Relaxed structures from a DFT study of C2 adsorbed on Si-terminated hexagonal MoSi2(10-11)

They can include metastable forms and reference structures, such as a clean host or a free molecule. Learned potentials proposed many of the starting structures, and made any amorphous part.

A slab (C2Mo18Si42), relaxed in rev-vdW-DF2 with the first 27 atoms held:
62
Lattice="10.3614 0 0 -1.1248 10.3002 0 0 0 20" pbc="T T F"
Si 4.466 0.665 6
Si 9.451 2.389 6.018
Si 7.545 4.098 6
Si 2.169 5.822 6.018
Si 0.262 7.532 6
Si 5.248 9.255 6.018
Si 1.502 1.751 6.596
Si 4.58 5.184 6.596
Si 7.659 8.617 6.596
Si 7.383 1.099 7.139
Mo 5.476 2.832 7.148
Si 0.1 4.532 7.139
Mo 8.555 6.265 7.148
Si 3.179 7.965 7.139
Mo 1.273 9.699 7.148
Mo 9.818 0.487 7.717
Mo 2.536 3.92 7.717
Mo 5.614 7.354 7.717
Si 3.408 1.566 8.296
Mo 8.417 3.292 8.287
Si 6.487 4.999 8.296
Mo 1.134 6.726 8.287
Si -0.796 8.433 8.296
Mo 4.213 10.159 8.287
Si 0.491 2.657 8.839
Si 3.57 6.09 8.839
Si 6.649 9.524 8.839
Si 4.463 3.802 9.349
Si 1.407 0.361 9.361
Si 6.349 2.095 9.425
Si 9.422 5.559 9.43
Si 7.545 7.242 9.39
Si 2.162 8.966 9.412
Si 4.545 8.34 10.048
Si 8.74 1.485 10.095
Si 1.46 4.906 10.083
Mo 2.308 2.547 10.514
Mo 5.43 5.986 10.476
Mo 8.511 9.439 10.504
Si 4.279 0.821 10.582
Si 7.33 4.233 10.623
Si 0.079 7.679 10.584
Mo 9.749 3.655 11.138
Mo 2.501 7.033 11.139
Mo 6.714 0.152 11.198
Mo 5.216 3.065 11.59
Mo 8.347 6.506 11.648
Mo 1.125 9.861 11.607
Si 0.415 1.138 11.763
Si 3.413 4.734 11.763
Si 6.351 8.025 11.803
Si 3.504 9.224 12.239
Si 0.435 5.832 12.277
Si 7.346 2.272 12.422
Si 3.3 1.703 12.808
Si 6.243 5.158 12.843
Si -0.844 8.587 12.837
Si 1.469 3.444 12.913
Si 4.476 6.828 12.874
Si 7.477 9.891 12.89
C -0.15 2.411 13.042
C 8.946 2.859 12.998

A slab (C2Mo18Si42), relaxed in rev-vdW-DF2 with the first 27 atoms held:
62
Lattice="10.3614 0 0 -1.1248 10.3002 0 0 0 20" pbc="T T F"
Si 4.466 0.665 6
Si 9.451 2.389 6.018
Si 7.545 4.098 6
Si 2.169 5.822 6.018
Si 0.262 7.532 6
Si 5.248 9.255 6.018
Si 1.502 1.751 6.596
Si 4.58 5.184 6.596
Si 7.659 8.617 6.596
Si 7.383 1.099 7.139
Mo 5.476 2.832 7.148
Si 0.1 4.532 7.139
Mo 8.555 6.265 7.148
Si 3.179 7.965 7.139
Mo 1.273 9.699 7.148
Mo 9.818 0.487 7.717
Mo 2.536 3.92 7.717
Mo 5.614 7.354 7.717
Si 3.408 1.566 8.296
Mo 8.417 3.292 8.287
Si 6.487 4.999 8.296
Mo 1.134 6.726 8.287
Si -0.796 8.433 8.296
Mo 4.213 10.159 8.287
Si 0.491 2.657 8.839
Si 3.57 6.09 8.839
Si 6.649 9.524 8.839
Si 1.385 0.369 9.365
Si 6.37 2.098 9.433
Si 4.471 3.802 9.386
Si 9.452 5.536 9.42
Si 7.548 7.24 9.372
Si 2.153 8.941 9.406
Si 8.766 1.488 10.087
Si 1.507 4.904 10.071
Si 4.589 8.353 10.084
Si 4.208 0.799 10.515
Mo 2.373 2.541 10.513
Mo 5.428 5.989 10.487
Mo 8.45 9.434 10.511
Si 7.383 4.287 10.56
Si 0.056 7.691 10.572
Mo 9.825 3.63 11.161
Mo 2.508 7.038 11.166
Mo 6.642 0.265 11.32
Mo 8.342 6.484 11.603
Mo 1.006 9.88 11.597
Mo 5.348 3.057 11.652
Si 3.397 4.689 11.845
Si 0.24 1.252 11.854
Si 6.474 8.157 11.876
Si 0.382 5.853 12.229
Si 3.353 9.194 12.178
Si 7.807 2.541 12.279
Si 6.339 5.197 12.831
Si 4.588 6.891 12.848
Si 9.378 8.566 12.825
Si 8.797 0.042 12.938
C 5.528 1.116 12.874
Si 1.471 3.502 12.851
Si 2.743 1.536 13.003
C 4.545 1.814 13.361

A slab (C2Mo18Si42), relaxed in rev-vdW-DF2 with the first 27 atoms held:
62
Lattice="10.3614 0 0 -1.1248 10.3002 0 0 0 20" pbc="T T F"
Si 4.466 0.665 6
Si 9.451 2.389 6.018
Si 7.545 4.098 6
Si 2.169 5.822 6.018
Si 0.262 7.532 6
Si 5.248 9.255 6.018
Si 1.502 1.751 6.596
Si 4.58 5.184 6.596
Si 7.659 8.617 6.596
Si 7.383 1.099 7.139
Mo 5.476 2.832 7.148
Si 0.1 4.532 7.139
Mo 8.555 6.265 7.148
Si 3.179 7.965 7.139
Mo 1.273 9.699 7.148
Mo 9.818 0.487 7.717
Mo 2.536 3.92 7.717
Mo 5.614 7.354 7.717
Si 3.408 1.566 8.296
Mo 8.417 3.292 8.287
Si 6.487 4.999 8.296
Mo 1.134 6.726 8.287
Si -0.796 8.433 8.296
Mo 4.213 10.159 8.287
Si 0.491 2.657 8.839
Si 3.57 6.09 8.839
Si 6.649 9.524 8.839
Si 1.395 0.379 9.345
Si 7.583 7.22 9.343
Si 6.35 2.11 9.431
Si 4.472 3.802 9.387
Si 9.452 5.522 9.418
Si 2.141 8.97 9.427
Si 8.738 1.478 10.085
Si 1.483 4.897 10.061
Si 4.523 8.336 10.064
Mo 2.363 2.55 10.462
Mo 5.426 6.014 10.496
Mo 8.497 9.427 10.506
Si 4.276 0.801 10.643
Si 7.356 4.25 10.62
Si 0.074 7.692 10.579
Mo 6.706 0.181 11.123
Mo 9.795 3.608 11.161
Mo 2.494 7.016 11.17
Mo 5.273 3.061 11.647
Mo 8.388 6.443 11.606
Si 6.594 8.081 11.636
Mo 1.018 9.941 11.595
Si 0.362 1.319 11.741
Si 3.364 4.665 11.821
Si 0.407 5.813 12.227
Si 7.691 2.369 12.293
Si 3.181 9.164 12.383
Si 3.197 1.745 12.836
Si 1.477 3.436 12.838
Si -0.911 8.602 12.815
Si 8.692 0.046 12.931
Si 6.285 5.223 12.858
Si 4.406 6.852 12.857
C 6.051 9.261 13.036
C 4.785 8.805 13.24

A slab (C2Mo18Si42), relaxed in rev-vdW-DF2 with the first 27 atoms held:
62
Lattice="10.3614 0 0 -1.1248 10.3002 0 0 0 20" pbc="T T F"
Si 4.466 0.665 6
Si 9.451 2.389 6.018
Si 7.545 4.098 6
Si 2.169 5.822 6.018
Si 0.262 7.532 6
Si 5.248 9.255 6.018
Si 1.502 1.751 6.596
Si 4.58 5.184 6.596
Si 7.659 8.617 6.596
Si 7.383 1.099 7.139
Mo 5.476 2.832 7.148
Si 0.1 4.532 7.139
Mo 8.555 6.265 7.148
Si 3.179 7.965 7.139
Mo 1.273 9.699 7.148
Mo 9.818 0.487 7.717
Mo 2.536 3.92 7.717
Mo 5.614 7.354 7.717
Si 3.408 1.566 8.296
Mo 8.417 3.292 8.287
Si 6.487 4.999 8.296
Mo 1.134 6.726 8.287
Si -0.796 8.433 8.296
Mo 4.213 10.159 8.287
Si 0.491 2.657 8.839
Si 3.57 6.09 8.839
Si 6.649 9.524 8.839
Si 1.391 0.375 9.367
Si 6.362 2.118 9.441
Si 4.465 3.801 9.386
Si 9.433 5.53 9.423
Si 7.552 7.23 9.367
Si 2.156 8.981 9.417
Si 8.78 1.46 10.011
Si 1.489 4.911 10.082
Si 4.546 8.334 10.064
Mo 2.351 2.56 10.473
Mo 5.429 5.981 10.535
Mo 8.496 9.423 10.481
Si 4.279 0.845 10.586
Si 7.344 4.249 10.643
Si 0.064 7.705 10.571
Mo 6.704 0.169 11.135
Mo 9.795 3.625 11.149
Mo 2.474 7.082 11.143
Mo 8.337 6.518 11.62
Mo 1.054 9.923 11.599
Mo 5.236 3.014 11.658
Si 6.473 8.181 11.744
Si 0.31 1.28 11.825
Si 3.362 4.707 11.842
Si 0.376 5.83 12.217
Si 3.456 9.291 12.228
Si 7.844 2.19 12.306
Si 3.16 1.714 12.846
Si 1.498 3.456 12.837
Si 4.396 6.981 12.805
Si -0.93 8.596 12.827
Si 7.668 10.25 12.857
Si 6.363 5.798 13.105
C 6.755 2.994 13.492
C 6.029 4.041 13.566
